Relaxed structures: HfCrAl6

In HfCrAl6, one Cr atom in 4 was replaced by Ni or Mo. All runs used one cell of 32 atoms, in which the atoms and the lattice relaxed.

HfCrAl6 (P4/mmm), spin-polarized, relaxed in r2SCAN:
{"group": "P4/mmm", "cell": {"a": 3.883, "c": 8.417}, "sites": [["Al", "1b", 0, 0, 0.5], ["Al", "1c", 0.5, 0.5, 0], ["Al", "4i", 0, 0.5, 0.2616], ["Cr", "1d", 0.5, 0.5, 0.5], ["Hf", "1a", 0, 0, 0]]}

HfCrAl6 (P4/mmm), spin-polarized, relaxed in HSE06:
{"group": "P4/mmm", "cell": {"a": 3.913, "c": 8.464}, "sites": [["Al", "1b", 0, 0, 0.5], ["Al", "1c", 0.5, 0.5, 0], ["Al", "4i", 0, 0.5, 0.2592], ["Cr", "1d", 0.5, 0.5, 0.5], ["Hf", "1a", 0, 0, 0]]}

Ni substituting for Cr in HfCrAl6 (P4/mmm), 1 in 4, spin-polarized, relaxed in r2SCAN:
{"group": "I4/mmm", "cell": {"a": 7.757, "c": 16.685}, "sites": [["Al", "4d", 0, 0.5, 0.25], ["Al", "4e", 0, 0, 0.2504], ["Al", "8h", 0.2492, 0.2492, 0.5], ["Al", "16n", 0, 0.2501, 0.1184], ["Al", "16n", 0, 0.2517, 0.3816], ["Cr", "2a", 0, 0, 0], ["Cr", "4c", 0, 0.5, 0], ["Hf", "8f", 0.25, 0.25, 0.25], ["Ni", "2b", 0, 0, 0.5]]}

Ni substituting for Cr in HfCrAl6 (P4/mmm), 1 in 4, spin-polarized, relaxed in PBEsol:
{"group": "I4/mmm", "cell": {"a": 7.711, "c": 16.624}, "sites": [["Al", "4d", 0, 0.5, 0.25], ["Al", "4e", 0, 0, 0.2522], ["Al", "8h", 0.2495, 0.2495, 0], ["Al", "16n", 0, 0.2492, 0.1176], ["Al", "16n", 0, 0.2534, 0.3823], ["Cr", "2a", 0, 0, 0], ["Cr", "4c", 0, 0.5, 0], ["Hf", "8f", 0.25, 0.25, 0.25], ["Ni", "2b", 0, 0, 0.5]]}

Ni substituting for Cr in HfCrAl6 (P4/mmm), 1 in 4, spin-polarized, relaxed in HSE06:
{"group": "I4/mmm", "cell": {"a": 7.8, "c": 16.812}, "sites": [["Al", "4d", 0, 0.5, 0.25], ["Al", "4e", 0, 0, 0.2498], ["Al", "8h", 0.247, 0.247, 0.5], ["Al", "16n", 0, 0.2506, 0.3805], ["Al", "16n", 0, 0.2513, 0.1194], ["Cr", "2a", 0, 0, 0], ["Cr", "4c", 0, 0.5, 0], ["Hf", "8f", 0.25, 0.25, 0.25], ["Ni", "2b", 0, 0, 0.5]]}

Mo substituting for Cr in HfCrAl6 (P4/mmm), 1 in 4, spin-polarized, relaxed in r2SCAN:
{"group": "I4/mmm", "cell": {"a": 7.759, "c": 16.918}, "sites": [["Al", "4d", 0, 0.5, 0.25], ["Al", "4e", 0, 0, 0.2482], ["Al", "8h", 0.2499, 0.2499, 0], ["Al", "16n", 0, 0.2481, 0.38], ["Al", "16n", 0, 0.251, 0.1194], ["Cr", "2a", 0, 0, 0], ["Cr", "4c", 0, 0.5, 0], ["Hf", "8f", 0.25, 0.25, 0.25], ["Mo", "2b", 0, 0, 0.5]]}

Mo substituting for Cr in HfCrAl6 (P4/mmm), 1 in 4, spin-polarized, relaxed in PBEsol:
{"group": "I4/mmm", "cell": {"a": 7.686, "c": 16.898}, "sites": [["Al", "4d", 0, 0.5, 0.25], ["Al", "4e", 0, 0, 0.2493], ["Al", "8h", 0.2473, 0.2473, 0], ["Al", "16n", 0, 0.2498, 0.1183], ["Al", "16n", 0, 0.2508, 0.3807], ["Cr", "2a", 0, 0, 0], ["Cr", "4c", 0, 0.5, 0], ["Hf", "8f", 0.25, 0.25, 0.25], ["Mo", "2b", 0, 0, 0.5]]}

Mo substituting for Cr in HfCrAl6 (P4/mmm), 1 in 4, spin-polarized, relaxed in HSE06:
{"group": "I4/mmm", "cell": {"a": 7.811, "c": 16.97}, "sites": [["Al", "4d", 0, 0.5, 0.25], ["Al", "4e", 0, 0, 0.2474], ["Al", "8h", 0.248, 0.248, 0.5], ["Al", "16n", 0, 0.2455, 0.3788], ["Al", "16n", 0, 0.2525, 0.1205], ["Cr", "2a", 0, 0, 0], ["Cr", "4c", 0, 0.5, 0], ["Hf", "8f", 0.25, 0.25, 0.25], ["Mo", "2b", 0, 0, 0.5]]}
